Relaxed crystal structures

LiMgFeF6 (P-31c), relaxed in r2SCAN:
{"group": "P-31c", "cell": {"a": 4.933, "c": 8.833}, "sites": [["Li", "2c", "1/3", "2/3", 0.25], ["Fe", "2b", 0, 0, 0], ["Mg", "2d", "2/3", "1/3", 0.25], ["F", "12i", 0.004, 0.3261, 0.6266]]}

LiTlAlF6 (P-31c), relaxed in r2SCAN:
{"group": "P-31c", "cell": {"a": 5.08, "c": 10.062}, "sites": [["Li", "2c", "1/3", "2/3", 0.25], ["Tl", "2b", 0, 0, 0], ["Al", "2d", "2/3", "1/3", 0.25], ["F", "12i", 0.0279, 0.3859, 0.648]]}

LiRuF6 (P-31c), relaxed in r2SCAN:
{"group": "P-31c", "cell": {"a": 4.924, "c": 9.216}, "sites": [["Li", "2c", "1/3", "2/3", 0.25], ["Ru", "2b", 0, 0, 0], ["F", "12i", -0.0244, 0.296, 0.6177]]}

LiAgZnF6 (P-31c), relaxed in r2SCAN:
{"group": "P-31c", "cell": {"a": 5.079, "c": 9.126}, "sites": [["Li", "2c", "1/3", "2/3", 0.25], ["Ag", "2b", 0, 0, 0], ["Zn", "2d", "2/3", "1/3", 0.25], ["F", "12i", -0.0001, 0.3392, 0.6308]]}

LiAgRuF6 (C2/c), relaxed in r2SCAN:
{"group": "C2/c", "cell": {"a": 5.178, "b": 9.114, "c": 10.261, "beta": 90.09}, "sites": [["Li", "4e", 0, 0.3456, 0.25], ["Ag", "4a", 0, 0, 0], ["Ru", "4e", 0, 0.6726, 0.25], ["F", "8f", 0.1394, 0.487, 0.6456], ["F", "8f", 0.1754, 0.1773, 0.6473], ["F", "8f", 0.1943, 0.1828, 0.147]]}

LiPdRhF6 (P-31c), relaxed in r2SCAN:
{"group": "P-31c", "cell": {"a": 5.124, "c": 9.32}, "sites": [["Li", "2c", "1/3", "2/3", 0.25], ["Pd", "2b", 0, 0, 0], ["Rh", "2d", "2/3", "1/3", 0.25], ["F", "12i", 0.0024, 0.3508, 0.634]]}

LiPdIrF6 (P-31c), relaxed in r2SCAN:
{"group": "P-31c", "cell": {"a": 5.179, "c": 9.32}, "sites": [["Li", "2c", "1/3", "2/3", 0.25], ["Pd", "2b", 0, 0, 0], ["Ir", "2d", "2/3", "1/3", 0.25], ["F", "12i", -0.0002, 0.349, 0.6347]]}

LiPtRhF6 (P-31c), relaxed in r2SCAN:
{"group": "P-31c", "cell": {"a": 5.162, "c": 9.403}, "sites": [["Li", "2c", "1/3", "2/3", 0.25], ["Pt", "2b", 0, 0, 0], ["Rh", "2d", "2/3", "1/3", 0.25], ["F", "12i", 0.0024, 0.3526, 0.6349]]}

LiCoPdF6 (P-31c), relaxed in r2SCAN:
{"group": "P-31c", "cell": {"a": 5.07, "c": 8.9}, "sites": [["Li", "2c", "1/3", "2/3", 0.25], ["Co", "2b", 0, 0, 0], ["Pd", "2d", "2/3", "1/3", 0.25], ["F", "12i", -0.018, 0.307, 0.6219]]}
